Relaxed crystal structures

K2ZnOS (Ima2), relaxed in r2SCAN:
{"group": "Ima2", "cell": {"a": 5.38, "b": 11.907, "c": 6.722}, "sites": [["Zn", "4a", 0, 0, 0], ["O", "4b", 0.25, 0.0776, 0.1734], ["S", "4b", 0.25, 0.8711, 0.8201], ["K", "4b", 0.25, 0.2842, 0.0648], ["K", "4b", 0.25, 0.6122, 0.851]]}

K2ZnO2 (I4/mmm), relaxed in r2SCAN:
{"group": "I4/mmm", "cell": {"a": 3.891, "c": 13.202}, "sites": [["Zn", "2a", 0, 0, 0], ["O", "4e", 0, 0, 0.1319], ["K", "4e", 0, 0, 0.3335]]}

K4ZnO2S (Cmmm), relaxed in r2SCAN:
{"group": "Cmmm", "cell": {"a": 5.535, "b": 12.361, "c": 5.503}, "sites": [["Zn", "2a", 0, 0, 0], ["S", "2c", 0.5, 0, 0.5], ["O", "4i", 0, 0.142, 0], ["K", "4i", 0, 0.3533, 0], ["K", "4j", 0, 0.1414, 0.5]]}

K2ZnOS (Fmmm), relaxed in r2SCAN:
{"group": "Fmmm", "cell": {"a": 8.019, "b": 9.372, "c": 13.207}, "sites": [["Zn", "8i", 0, 0, 0.0993], ["S", "8i", 0, 0, 0.2633], ["O", "8h", 0, 0.1515, 0], ["K", "16j", 0.25, 0.25, 0.1299]]}

K4CaZnO4 (I222), relaxed in r2SCAN:
{"group": "I222", "cell": {"a": 6.061, "b": 10.496, "c": 5.702}, "sites": [["Zn", "2a", 0, 0, 0], ["Ca", "2c", 0, 0, 0.5], ["O", "8k", 0.1929, 0.0996, 0.2232], ["K", "8k", 0.1258, 0.3468, 0.2637]]}
